Relaxed surfaces of K2SO4 (Pnma)

Miller indices refer to the conventional cell with roughly a = 7.5 Å, b = 5.8 Å, c = 10.1 Å. A slab's termination, or an adsorbate's site, needn't be the most stable one. Unless it was free, the lattice is the bulk crystal's, which may come from another functional.

A (001) slab (16 K, 32 O and 8 S atoms), relaxed in PBEsol:
56
Lattice="5.7456 0 0 0 7.4514 0 0 0 34.6782" pbc="T T F"
K 1.436 3.416 7.964
O 3.088 1.447 8.379
O 5.53 1.447 8.379
O 4.309 3.516 8.857
S 4.309 2.026 9.003
K 4.309 6.337 8.988
O 1.436 5.78 9.112
O 4.309 1.645 10.458
S 1.436 5.431 10.563
K 1.436 1.241 10.711
O 1.436 3.955 10.746
O 0.219 6.017 11.209
O 2.654 6.017 11.209
K 4.309 3.857 11.842
K 4.309 0.122 12.797
O 0.216 2.266 13.374
O 2.657 2.266 13.374
K 1.436 4.999 13.917
O 1.436 0.247 13.981
S 1.436 1.731 14.049
O 4.309 5.267 14.184
O 1.436 2.194 15.473
S 4.309 5.726 15.61
K 4.309 2.449 15.735
O 4.309 7.209 15.678
O 3.09 5.188 16.285
O 5.529 5.188 16.285
K 1.436 7.352 16.855
K 1.436 3.626 17.823
O 3.09 1.463 18.393
O 5.529 1.463 18.393
K 4.309 6.175 18.944
O 4.309 3.483 19.001
S 4.309 2 19.069
O 1.436 5.919 19.206
O 4.309 1.541 20.494
S 1.436 5.457 20.63
O 1.436 3.973 20.697
K 1.436 1.274 20.761
O 0.216 5.992 21.304
O 2.657 5.992 21.304
K 4.309 3.848 21.881
K 4.309 0.132 22.836
O 0.219 2.291 23.469
O 2.654 2.291 23.469
O 1.436 0.229 23.932
K 1.436 4.967 23.967
S 1.436 1.706 24.115
O 4.309 5.371 24.22
O 1.436 2.054 25.566
K 4.309 2.611 25.69
S 4.309 5.752 25.675
O 4.309 7.242 25.822
O 3.088 5.173 26.299
O 5.53 5.173 26.299
K 1.436 7.142 26.714

A (111) slab (24 K, 48 O and 12 S atoms), relaxed in PBEsol with the first 32 atoms held:
84
Lattice="9.4093 0 0 3.5084 11.0308 0 0 0 27.9284" pbc="T T F"
K 10.897 5.11 11.727
K 3.377 1.87 11.859
K 7.149 3.76 11.925
K 9.037 0.52 12.057
O 6.311 0.999 12.258
K 9.835 8.979 12.58
O 8.653 6.327 12.671
O 6.33 7.059 12.725
O 9.28 3.028 13.397
O 2.61 6.942 13.506
O 3.361 9.254 13.498
S 7.505 6.692 13.554
S 5.971 1.107 13.709
K 6.087 9.721 13.725
O 1.456 1.236 13.928
O 2.195 3.551 13.911
O 4.822 0.202 14.017
O 5.561 2.518 14
S 1.046 2.647 14.22
K 4.438 5.064 14.203
O 7.164 5.531 14.43
O 7.915 7.842 14.422
S 3.02 8.092 14.374
O 7.146 0.726 14.531
O 4.196 7.726 15.203
K 10.099 5.805 15.348
O 11.281 8.457 15.257
O 10.115 2.755 15.67
K 7.389 3.233 15.872
K 12.786 11.024 16.003
K 3.64 1.883 16.07
K 9.037 9.674 16.202
O 10.014 2.965 7.982
K 10.866 5.737 8.087
K 3.131 2.375 8.178
O 2.692 8.231 8.497
O 9.769 8.969 8.625
K 3.977 10.627 8.674
O 3.598 4.81 9.06
O 3.364 0.129 9.327
S 9.584 2.965 9.417
S 10.967 8.582 9.396
O 6.062 8.866 9.454
O 8.52 1.942 9.639
K 6.06 0.542 9.673
O 9.097 4.331 9.785
O 5.022 3.021 9.89
O 5.827 5.333 9.916
S 4.645 4.463 10.065
K 7.858 6.987 10.062
S 6.547 10.023 10.248
O 1.356 2.623 10.27
O 10.647 7.391 10.26
O 11.403 9.71 10.295
K 4.233 7.577 11.089
O 7.746 9.673 11.051
O 5.441 10.462 11.162
O 4.086 4.632 11.447
O 6.439 10.153 16.482
O 5.084 4.323 16.767
K 6.292 7.207 16.839
O 2.779 5.112 16.878
O 8.531 5.074 17.633
O 5.661 1.131 17.659
S 3.978 4.761 17.68
O 9.288 7.394 17.668
K 2.667 7.798 17.866
S 5.88 10.322 17.864
O 1.995 0.732 18.038
O 4.698 9.451 18.012
O 10.838 10.454 18.143
O 7.906 1.812 18.289
K 10.366 3.212 18.255
S 6.843 0.788 18.511
O 4.464 5.919 18.475
S 8.968 6.203 18.532
O 3.653 3.624 18.601
O 6.927 9.975 18.869
K 6.548 4.157 19.255
O 10.166 5.815 19.303
O 7.834 6.554 19.431
K 3.885 1.379 19.75
K 9.068 9.048 19.841
O 6.412 0.789 19.946

A (210) slab (32 K, 64 O and 16 S atoms), relaxed in PBEsol:
112
Lattice="10.0487 0 0 0 13.6956 0 0 0 28.4507" pbc="T T F"
O 8.186 5.999 7.897
O 6.887 12.847 7.897
O 4.668 0.109 8.438
O 0.357 6.957 8.438
K 8.242 3.496 8.692
K 6.831 10.344 8.692
S 9.014 6.729 8.892
S 6.059 13.577 8.892
O 1.04 3.148 9.102
O 3.984 9.996 9.102
O 6.712 1.207 9.184
O 8.362 8.054 9.184
K 5.953 6.547 9.434
K 9.12 13.395 9.434
K 4.056 2.343 9.804
K 0.968 9.191 9.804
O 1.465 0.96 10.126
O 3.559 7.808 10.126
O 9.036 5.925 10.169
O 6.037 12.773 10.169
S 0.853 2.311 10.31
K 1.796 5.648 10.314
S 4.171 9.159 10.31
K 3.228 12.496 10.314
O 9.437 2.127 10.593
O 5.636 8.975 10.593
O 6.446 3.919 10.742
O 8.627 10.767 10.742
O 1.477 2.989 11.486
O 4.311 4.794 11.484
O 3.548 9.836 11.486
O 0.714 11.642 11.484
K 7.048 1.329 11.824
K 8.025 8.177 11.824
S 5.739 4.58 11.882
S 9.334 11.428 11.882
O 4.182 1.057 12.09
O 0.842 7.905 12.09
O 6.365 5.909 12.162
O 8.708 12.757 12.162
K 9.115 4.35 12.372
K 5.958 11.198 12.372
K 0.961 0.497 12.993
K 4.063 7.345 12.993
O 5.83 3.728 13.098
O 1.454 5.788 13.124
O 9.243 10.576 13.098
O 3.57 12.636 13.124
S 4.252 0.254 13.336
S 0.772 7.101 13.336
K 3.023 3.573 13.543
K 2.001 10.421 13.543
O 5.676 0.003 13.717
O 9.397 6.851 13.717
O 8.601 1.806 14.003
O 6.472 8.653 14.003
O 3.576 0.988 14.447
O 1.448 7.836 14.447
O 0.652 2.79 14.734
O 4.373 9.638 14.734
K 7.026 6.068 14.907
K 8.047 12.916 14.907
S 9.276 2.54 15.115
S 5.797 9.388 15.115
O 8.594 3.853 15.327
O 6.479 10.701 15.327
O 4.219 5.913 15.353
O 0.806 12.761 15.353
K 5.986 2.296 15.458
K 9.087 9.144 15.458
K 0.934 5.291 16.079
K 4.09 12.139 16.079
O 3.684 3.732 16.289
O 1.341 10.58 16.289
O 9.206 1.736 16.361
O 5.867 8.584 16.361
K 2.023 1.464 16.627
S 4.309 5.062 16.569
K 3.001 8.312 16.627
S 0.715 11.91 16.569
O 5.738 4.848 16.966
O 8.572 6.653 16.964
O 9.335 11.695 16.966
O 6.501 13.501 16.964
O 3.603 5.722 17.708
O 1.421 12.57 17.708
O 4.413 0.667 17.858
O 0.612 7.514 17.858
S 5.878 0.483 18.14
K 8.253 3.993 18.137
S 9.195 7.331 18.14
K 6.82 10.841 18.137
O 6.49 1.834 18.325
O 1.013 3.716 18.282
O 8.583 8.681 18.325
O 4.011 10.564 18.282
K 9.081 0.45 18.646
K 5.992 7.298 18.646
K 4.096 3.095 19.017
K 0.929 9.942 19.017
O 1.687 1.587 19.267
O 9.008 6.493 19.348
O 3.337 8.435 19.267
O 6.065 13.341 19.348
S 1.034 2.913 19.559
S 3.99 9.76 19.559
K 1.807 6.145 19.759
K 3.218 12.993 19.759
O 9.692 2.685 20.012
O 5.381 9.533 20.012
O 1.863 3.643 20.553
O 3.161 10.491 20.553

A (011) slab (24 K, 48 O and 12 S atoms), relaxed in PBEsol:
84
Lattice="7.4514 0 0 0 11.5753 0 0 0 30.0374" pbc="T T F"
K 4.016 0.318 7.883
K 7.161 6.105 7.883
O 6.325 3.854 8.424
O 4.852 9.642 8.424
O 6.176 1.461 8.736
O 4.131 2.8 8.729
O 5.002 7.249 8.736
O 7.046 8.588 8.729
S 5.571 2.773 9.112
S 5.606 8.561 9.112
K 1.431 2.835 9.205
K 2.295 8.622 9.205
O 1.924 5.767 9.306
O 1.801 11.555 9.306
O 5.698 2.96 10.595
O 5.479 8.748 10.595
K 4.86 5.636 10.826
S 1.584 5.76 10.757
K 6.317 11.424 10.826
S 2.142 11.548 10.757
O 3.615 0.03 10.931
O 0.111 5.818 10.931
O 1.498 1.155 11.423
O 2.126 4.514 11.391
O 2.228 6.943 11.423
O 1.6 10.302 11.391
K 3.779 2.397 12.365
K 7.398 8.185 12.365
K 7.428 3.324 12.671
K 3.75 9.112 12.671
O 6.014 1.179 13.512
O 5.163 6.967 13.512
O 5.139 4.538 13.584
O 6.038 10.326 13.584
K 1.301 0.022 14.11
K 2.424 5.809 14.11
O 7.204 5.762 14.083
O 3.974 11.55 14.083
S 5.726 5.77 14.207
S 5.452 11.557 14.207
O 2.111 2.917 14.388
O 1.615 8.705 14.388
O 5.837 0.019 15.65
O 5.34 5.806 15.65
S 1.726 2.954 15.831
S 2 8.742 15.831
K 5.027 2.914 15.927
K 6.15 8.702 15.927
O 0.248 2.961 15.955
O 3.478 8.749 15.955
O 2.289 1.757 16.526
O 2.312 4.185 16.454
O 1.437 7.544 16.526
O 1.414 9.973 16.454
K 0.024 5.399 17.366
K 3.702 11.187 17.366
K 0.053 0.539 17.673
K 3.672 6.326 17.673
O 5.224 1.781 18.615
O 5.326 4.209 18.646
O 5.953 7.568 18.615
O 5.852 9.997 18.646
O 7.34 2.906 19.106
O 3.837 8.693 19.106
K 2.591 3.087 19.212
K 1.135 8.875 19.212
S 5.868 2.964 19.28
S 5.309 8.751 19.28
O 1.753 5.763 19.442
O 1.973 11.551 19.442
O 5.527 2.956 20.732
O 5.65 8.744 20.732
K 5.156 0.101 20.833
K 6.021 5.889 20.833
S 1.846 0.163 20.925
S 1.88 5.95 20.925
O 0.406 0.135 21.308
O 2.45 1.475 21.301
O 3.32 5.923 21.308
O 1.276 7.262 21.301
O 1.126 4.869 21.614
O 2.599 10.657 21.614
K 0.29 2.618 22.154
K 3.435 8.406 22.154

A (010) slab (16 K, 32 O and 8 S atoms), relaxed in PBEsol:
56
Lattice="7.4514 0 0 0 10.0487 0 0 0 26.6169" pbc="T T F"
O 4.887 6.32 7.917
O 1.161 8.753 7.917
O 7.079 5.684 8.819
K 2.268 6.332 8.776
K 5.993 8.741 8.776
O 3.354 9.389 8.819
S 5.602 5.654 9.024
S 1.876 9.419 9.024
O 1.428 0.795 9.163
K 3.754 2.012 9.205
K 0.028 3.012 9.205
O 5.154 4.23 9.163
O 5.28 6.381 10.307
O 1.554 8.692 10.307
O 5.959 1.337 10.527
O 2.234 3.687 10.527
S 5.447 0.743 11.798
O 3.963 0.821 11.82
O 0.237 4.204 11.82
S 1.721 4.282 11.798
K 1.258 0.852 11.923
K 4.984 4.172 11.923
O 2.174 5.703 11.88
K 7.346 7.085 11.91
K 3.621 7.988 11.91
O 5.9 9.37 11.88
O 6.007 1.493 12.963
O 2.281 3.532 12.963
O 5.171 6.517 13.654
O 1.445 8.556 13.654
O 1.552 0.679 14.737
K 3.831 2.061 14.707
K 0.105 2.964 14.707
O 5.277 4.346 14.737
K 2.468 5.877 14.694
K 6.193 9.197 14.694
S 5.731 5.767 14.819
O 7.215 5.845 14.797
O 3.489 9.228 14.797
S 2.005 9.306 14.819
O 5.218 6.362 16.09
O 1.492 8.711 16.09
O 5.898 1.357 16.31
O 2.172 3.668 16.31
K 7.424 7.037 17.411
K 3.698 8.037 17.411
O 2.298 5.819 17.454
O 6.023 9.254 17.454
S 5.575 0.629 17.593
S 1.85 4.395 17.593
O 4.098 0.66 17.798
K 1.458 1.308 17.841
K 5.184 3.716 17.841
O 0.372 4.364 17.798
O 6.29 1.296 18.7
O 2.565 3.729 18.7

A (312) slab (40 K, 80 O and 20 S atoms), relaxed in PBEsol with the first 58 atoms held:
140
Lattice="13.7663 0 0 -2.5391 15.0524 0 0 0 27.0692" pbc="T T F"
O 3.364 6.45 11.389
O 10.262 13.393 11.528
O 3.345 11.521 11.745
K -0.983 12.214 11.719
S 8.956 14.111 11.676
K 5.972 12.227 11.831
O 11.771 0.501 11.949
O 9.922 3.402 11.932
S 2.051 10.837 12.047
O -1.395 9.146 12.114
O 3.013 1.532 12.162
K 2.417 14.215 12.312
K 1.85 4.185 12.366
O 8.901 5.564 12.367
O 5.479 5.863 12.478
O 5.748 9.189 12.515
O 2.327 9.488 12.626
K 9.378 10.867 12.627
K 8.811 0.838 12.681
O 8.214 13.52 12.831
S 9.176 4.215 12.946
O 12.622 5.907 12.879
O -0.544 14.551 13.044
O 1.305 11.65 13.061
K 5.255 2.826 13.162
O 7.883 3.531 13.248
S 2.272 0.941 13.317
K 12.211 2.838 13.274
O 0.966 1.659 13.465
O 7.864 8.603 13.604
O 0.947 6.731 13.821
K 10.385 7.424 13.796
S 6.558 9.32 13.752
K 3.574 7.436 13.907
O 6.834 10.763 14.026
O 4.985 13.664 14.008
S -0.347 6.047 14.123
O 9.974 4.355 14.19
O -1.924 11.794 14.239
O 6.503 0.774 14.443
K 0.019 9.424 14.388
K 10.679 14.447 14.442
O 3.081 1.072 14.554
O 3.35 4.399 14.591
O -0.071 4.697 14.702
K 6.98 6.076 14.703
K 3.874 11.1 14.757
O 5.816 8.73 14.907
O 10.224 1.116 14.955
S 4.239 14.477 15.022
O -1.093 6.859 15.137
O 10.825 9.76 15.12
K 0.318 13.088 15.238
K 7.274 13.1 15.35
O 2.946 13.793 15.324
S 11.101 11.203 15.393
O 9.795 11.921 15.541
O 5.466 3.812 15.68
O 0.819 12.797 7.94
O 7.625 11.41 8.014
O -0.182 15.027 8.324
K 6.464 13.788 8.415
O 6.644 0.15 8.581
K -0.35 10.516 8.637
O 12.535 3.825 8.81
O 6.651 9.279 8.82
S 0.059 13.68 8.871
O 1.075 2.979 9.113
S 6.919 10.7 9.115
K 9.912 12.15 9.125
K 3.111 12.661 9.224
O -1.266 13.017 9.172
K 3.579 2.095 9.392
O 5.598 11.408 9.351
S -0.049 3.731 9.714
O 8.32 1.428 9.826
O -1.358 8.26 9.841
S 7.045 0.643 9.919
K 10.927 2.012 9.909
O 0.375 5.097 10.135
O 5.456 6.356 10.108
O 0.821 13.798 10.163
K 4.392 8.94 10.318
O 11.269 10.355 10.329
O 7.747 10.799 10.368
O 8.17 14.006 10.411
O 5.997 1.514 10.531
K 7.147 3.956 10.476
K 11.468 5.74 10.534
K 0.681 0.57 10.582
O 1.276 10.673 10.784
O 4.734 14.507 10.813
O -0.496 2.977 10.948
O 4.437 4.295 10.944
K 7.673 7.868 10.946
S 11.594 8.994 10.856
O 10.337 8.241 11.134
S 4.678 5.747 11.225
K 0.833 7.473 11.203
S 4.151 4.515 15.845
O 12.259 2.021 15.935
K 7.996 2.789 15.866
K 1.157 2.393 16.124
O 4.393 5.967 16.125
O 9.325 7.285 16.121
S 11.001 1.268 16.213
O 1.557 10.807 16.256
O 5.014 14.641 16.285
K 11.127 4.522 16.535
O 2.833 8.748 16.538
K 8.148 9.692 16.487
K 1.682 6.306 16.593
O -1.879 11.308 16.658
O -1.457 14.515 16.701
O 8.787 14.959 16.74
K 4.438 1.321 16.751
O 8.454 5.165 16.934
O 5.469 11.516 16.906
O 3.373 3.906 16.961
O 10.187 2.002 17.228
K 11.668 8.25 17.161
O 0.509 8.834 17.243
S 1.784 9.619 17.15
S 8.878 6.531 17.356
K 5.25 8.167 17.677
O 0.692 13.906 17.718
K 3.18 12.653 17.845
O 7.556 12.297 17.897
K 10.144 13.164 17.944
O 7.754 7.282 17.956
S -0.629 14.614 17.954
O 2.179 0.982 18.249
S 6.232 11.634 18.199
O 10.061 6.437 18.259
K 6.64 14.799 18.432
O 2.185 10.111 18.488
O 6.472 10.287 18.745
K -0.174 11.526 18.655
O 5.472 12.518 19.129
O -1.335 13.905 19.055

A (102) slab (24 K, 48 O and 12 S atoms), relaxed in PBEsol with the first 30 atoms held:
84
Lattice="5.7456 0 0 0 17.9742 0 0 0 28.0831" pbc="T T F"
K 1.436 7.443 11.946
K 4.309 4.353 11.971
O 4.309 7.463 12.292
K 4.309 10.173 12.402
K 4.309 17.407 12.604
O 1.436 17.079 12.715
O 1.436 14.628 12.768
O 1.436 9.642 13.5
O 3.09 2.077 13.629
O 5.528 2.077 13.629
S 1.436 15.864 13.591
S 4.309 7.107 13.746
K 4.309 13.81 13.673
O 3.09 6.294 14.039
O 5.528 6.294 14.039
O 0.217 11.68 14.044
O 2.656 11.68 14.044
S 1.436 10.867 14.337
K 1.436 4.165 14.41
S 4.309 2.111 14.492
O 0.217 15.897 14.454
O 2.656 15.897 14.454
O 4.309 8.333 14.583
O 4.309 3.346 15.315
O 4.309 0.896 15.368
K 1.436 0.567 15.479
K 1.436 7.801 15.681
O 1.436 10.511 15.791
K 4.309 10.531 16.137
K 1.436 13.621 16.112
K 1.436 1.169 7.978
O 4.309 1.383 8.078
O 1.436 10.682 8.311
K 4.309 4.001 8.441
K 4.309 11.461 8.651
O 1.436 8.265 8.832
O 1.436 3.559 9.074
S 1.436 9.645 9.37
S 4.309 0.956 9.522
K 4.309 7.695 9.59
O 3.089 13.88 9.553
O 5.529 13.88 9.553
O 3.081 0.158 9.799
O 5.537 0.158 9.799
O 0.203 5.504 9.872
O 2.669 5.504 9.872
S 1.436 4.688 10.062
O 0.211 9.829 10.235
O 2.662 9.829 10.235
K 1.436 15.85 10.237
O 4.309 2.17 10.391
S 4.309 13.94 10.402
K 1.436 12.354 11.227
O 4.309 15.168 11.243
O 4.309 12.717 11.288
O 1.436 4.167 11.464
K 1.436 1.551 11.578
K 4.309 16.424 16.505
O 4.309 13.807 16.62
O 1.436 2.806 16.84
O 1.436 5.257 16.795
K 4.309 5.62 16.856
S 1.436 4.034 17.681
O 1.436 15.805 17.693
K 4.309 2.125 17.847
O 3.084 8.145 17.848
O 5.534 8.145 17.848
S 4.309 13.286 18.021
O 3.076 12.471 18.211
O 5.542 12.471 18.211
O 0.209 17.816 18.284
O 2.664 17.816 18.284
O 0.216 4.094 18.53
O 2.657 4.094 18.53
K 1.436 10.279 18.493
S 1.436 17.018 18.561
S 4.309 8.329 18.713
O 4.309 14.415 19.009
O 4.309 9.709 19.251
K 1.436 6.513 19.432
K 1.436 13.973 19.643
O 4.309 7.292 19.773
O 1.436 16.592 20.005
K 4.309 16.805 20.105

A (100) slab (16 K, 32 O and 8 S atoms), relaxed in PBEsol with the first 24 atoms held:
56
Lattice="5.7456 0 0 0 10.0487 0 0 0 30.5961" pbc="T T F"
K 1.436 5.899 12.846
O 3.09 3.521 13.064
O 5.528 3.521 13.064
O 4.309 5.623 13.056
S 1.436 9.242 13.296
S 4.309 4.218 13.574
O 1.436 0.599 13.814
O 0.217 8.545 13.806
O 2.656 8.545 13.806
K 4.309 0.875 14.024
O 4.309 4.209 15.058
K 1.436 3.002 15.231
K 4.309 7.047 15.365
O 1.436 5.839 15.538
K 1.436 9.174 16.572
O 3.09 1.503 16.79
O 5.528 1.503 16.79
O 4.309 9.45 16.782
S 1.436 5.831 17.022
S 4.309 0.807 17.3
O 1.436 4.426 17.54
O 0.217 6.528 17.532
O 2.656 6.528 17.532
K 4.309 4.15 17.75
K 1.436 3.035 7.884
O 1.436 5.672 8.138
O 3.088 1.593 9.175
O 5.531 1.593 9.175
K 1.436 8.937 9.205
O 4.309 9.53 9.274
S 1.436 5.742 9.618
S 4.309 0.905 9.705
O 0.225 6.448 10.124
O 2.648 6.448 10.124
O 1.436 4.338 10.172
K 4.309 4.25 10.461
O 4.309 0.999 11.194
K 1.436 1.993 11.472
K 4.309 8.044 11.527
O 1.436 9.238 11.81
O 4.309 0.811 18.786
K 1.436 2.005 19.069
K 4.309 8.055 19.124
O 1.436 9.05 19.402
K 1.436 5.798 20.136
O 4.309 5.711 20.424
O 3.097 3.601 20.473
O 5.521 3.601 20.473
S 1.436 9.144 20.891
S 4.309 4.306 20.978
O 1.436 0.518 21.322
K 4.309 1.111 21.391
O 0.215 8.456 21.421
O 2.658 8.456 21.421
O 4.309 4.377 22.458
K 4.309 7.014 22.712

A (212) slab (32 K, 64 O and 16 S atoms), relaxed in PBEsol with the first 52 atoms held:
112
Lattice="12.51 0 0 4.4384 12.9565 0 0 0 28.0936" pbc="T T F"
S 2.598 6.066 11.729
O 7.677 2.792 11.797
K 8.243 12.484 11.845
O 11.013 4.538 12.023
K 4.495 12.396 12.014
O 4.035 5.871 12.103
O 5.936 1.16 12.29
K 6.81 5.736 12.362
O 6.534 10.356 12.351
K 9.232 8.903 12.502
S 10.149 5.622 12.581
O 2.731 2.343 12.657
O 14.217 5.518 12.782
S 6.799 2.239 12.858
K 12.155 11.915 12.938
K 10.139 2.125 13.077
O 11.013 6.701 13.149
O 14.852 10.461 13.088
O 12.913 1.989 13.337
O 5.936 3.323 13.417
K 4.382 8.421 13.426
O 9.272 5.069 13.643
K 13.144 8.333 13.594
S 1.84 1.795 13.71
O 2.096 0.332 13.879
O 7.62 1.66 13.97
O 9.329 11.297 14.124
O 14.852 12.624 14.215
S 15.108 11.162 14.383
K 3.804 4.623 14.499
O 7.677 7.887 14.451
K 12.566 4.535 14.668
O 11.013 9.634 14.677
O 4.035 10.967 14.757
O 5.936 6.255 14.944
O 2.096 2.495 15.005
K 6.81 10.832 15.016
K 4.794 1.042 15.156
S 10.149 10.718 15.235
O 2.731 7.439 15.312
O 14.217 10.613 15.436
S 6.799 7.334 15.512
K 7.716 4.054 15.592
O 10.414 2.601 15.743
K 10.139 7.22 15.731
O 11.013 11.797 15.803
O 12.913 7.085 15.991
K 12.454 0.561 16.08
O 5.936 8.418 16.071
K 8.706 0.473 16.249
O 9.272 10.165 16.297
S 14.35 6.89 16.365
O 2.763 0.049 7.781
K 8.933 10.946 8.492
K 5.172 11.558 8.534
O 2.73 2.324 8.768
S 2.945 0.881 9.001
O 9.31 1.257 8.969
O 12.139 10.724 9.226
O 15.466 12.491 9.38
O 4.352 0.667 9.508
O 10.558 8.904 9.664
K 6.967 0.397 9.798
S 10.19 0.606 9.978
K 9.389 3.707 10.022
O 7.099 10.118 9.984
O 1.979 0.412 10.059
S 11.331 10.026 10.253
O 2.307 5.348 10.451
K 14.664 10.096 10.469
O 11.078 1.659 10.579
K 12.253 6.882 10.578
O 4.788 9.986 10.705
K 13.359 2.988 10.763
K 4.249 3.321 10.789
O 10.383 11.016 10.877
O 9.36 0.01 11.072
S 6.201 9.636 11.073
O 6.351 8.184 11.292
O 12.217 9.488 11.341
O 9.332 6.177 11.458
O 14.817 7.525 11.566
O 2.131 5.431 16.528
O 7.616 6.779 16.636
O 4.732 3.469 16.753
O 10.597 4.773 16.802
S 10.748 3.321 17.021
O 7.589 12.946 17.022
O 6.565 1.94 17.217
K 12.699 9.635 17.304
K 3.59 9.968 17.331
O 12.16 2.971 17.389
K 4.695 6.075 17.515
O 5.871 11.297 17.515
K 2.284 2.86 17.624
O 14.641 7.609 17.643
S 5.617 2.931 17.841
O 14.969 12.545 18.034
O 9.85 2.838 18.11
K 7.559 9.249 18.071
S 6.759 12.351 18.116
K 9.981 12.56 18.296
O 6.39 4.052 18.43
O 12.597 12.29 18.586
O 1.483 0.465 18.713
O 4.809 2.233 18.868
O 7.638 11.7 19.124
S 14.004 12.075 19.093
O 14.219 10.632 19.325
K 11.777 1.398 19.56
K 8.016 2.011 19.602
O 14.185 12.908 20.313

A (312) slab (40 K, 80 O and 20 S atoms), relaxed in PBEsol with the first 62 atoms held:
140
Lattice="13.7663 0 0 -2.5391 15.0524 0 0 0 27.9806" pbc="T T F"
O 2.469 0.093 11.785
K 6.646 13.767 11.783
O 12.814 0.392 11.896
O 13.083 3.718 11.932
O 9.662 4.017 12.044
K 2.946 5.396 12.045
K -0.16 10.419 12.099
O 1.783 8.049 12.248
O 6.191 0.436 12.297
S 0.206 13.796 12.363
O 8.64 6.179 12.478
O 6.791 9.08 12.461
K 10.051 12.407 12.58
S 7.068 10.523 12.735
K 3.24 12.419 12.691
O -1.088 13.113 12.666
O 5.762 11.241 12.883
O 1.432 3.132 13.022
O 8.282 1.26 13.239
K 3.954 1.953 13.213
S 0.126 3.849 13.169
K 10.909 1.965 13.325
O 0.403 5.292 13.443
O 12.32 8.193 13.426
S 6.988 0.576 13.541
O 1.003 13.936 13.608
O 5.411 6.323 13.656
K 7.354 3.953 13.806
K 4.248 8.976 13.859
O 11.299 10.355 13.861
O 7.877 10.654 13.972
O 8.146 13.98 14.008
K 0.548 0.605 14.121
O 4.725 14.279 14.12
K 11.209 5.629 14.175
O 13.151 3.259 14.324
S 11.574 9.006 14.44
O 1.254 10.697 14.373
O 4.393 4.289 14.537
O 6.242 1.388 14.554
K 7.653 7.617 14.656
O 10.281 8.322 14.742
S 4.67 5.732 14.811
K 0.842 7.629 14.767
O 3.364 6.45 14.959
O 10.262 13.393 15.098
S 8.956 14.111 15.246
O 3.345 11.521 15.315
K -0.983 12.214 15.289
K 5.972 12.227 15.401
O 11.771 0.501 15.519
O 9.922 3.402 15.502
S 2.051 10.837 15.617
O 3.013 1.532 15.732
O -1.395 9.146 15.684
K 1.85 4.185 15.936
O 8.901 5.564 15.937
K 2.417 14.215 15.882
O 5.479 5.863 16.048
O 5.748 9.189 16.085
O 2.327 9.488 16.196
K 9.378 10.867 16.197
O 3.614 13.169 8.237
O 10.792 10.25 8.253
O 5.911 12.338 8.631
K 8.57 11.837 8.937
K 1.757 11.311 9.125
S 4.799 13.199 9.135
O -0.889 11.178 9.184
O 5.708 2.669 9.353
O 5.26 14.595 9.367
O 12.809 1.035 9.549
S 11.619 10.411 9.456
O 4.586 4.818 9.842
K 5.049 0.142 9.938
O 1.712 8.484 9.857
K -1.78 13.544 9.938
K 11.388 3.514 9.955
O 11.966 9.109 10.099
O 8.679 5.262 10.203
K 5.262 10.212 10.248
S 4.953 3.474 10.343
O 9.24 13.985 10.267
K 7.98 2.077 10.545
O 10.823 11.209 10.472
O 4.365 12.632 10.467
S 12.024 0.359 10.626
K 1.222 2.068 10.635
O 3.692 2.735 10.708
O 10.723 1.07 10.816
O 3.852 7.95 10.977
K 6.256 6.415 11.067
K -0.557 7.079 11.105
S 2.526 8.629 11.082
O 10.745 6.046 11.26
O 2.767 10.09 11.345
O 0.941 12.995 11.333
S 9.42 5.384 11.475
O 5.783 3.635 11.592
O 7.8 11.099 11.561
K 9.845 8.751 11.751
K 8.717 0.83 16.23
O -0.987 5.946 16.389
O 8.223 13.535 16.42
S 9.142 4.197 16.506
O 1.316 11.639 16.647
O -0.51 14.544 16.636
O 7.817 3.536 16.721
S 2.27 0.952 16.899
K 5.353 2.502 16.875
K 12.306 3.167 16.914
O 0.944 1.632 17.004
O 7.839 8.512 17.165
O 1.104 6.847 17.273
K 3.574 7.513 17.346
K 10.582 7.504 17.436
S 6.538 9.222 17.354
O 11.658 12.002 17.514
O 5.2 13.425 17.508
S -0.157 6.107 17.638
O 6.783 10.649 17.713
K 10.761 14.422 17.732
O 9.883 4.319 17.777
O 6.596 0.472 17.882
K 7.175 6.067 18.026
K -0.253 9.439 18.043
K 4.037 11.09 18.042
O 3.084 1.098 18.123
O 0.21 4.763 18.138
O 5.754 8.546 18.432
S 4.404 14.222 18.524
O -0.912 6.912 18.627
O 10.764 10.039 18.614
S 11.225 11.435 18.846
O 3.146 13.456 18.797
K 0.5 13.323 18.856
K 7.453 12.797 19.044
O 10.112 12.296 19.349
O -1.358 11.464 19.744
O 5.232 14.383 19.727
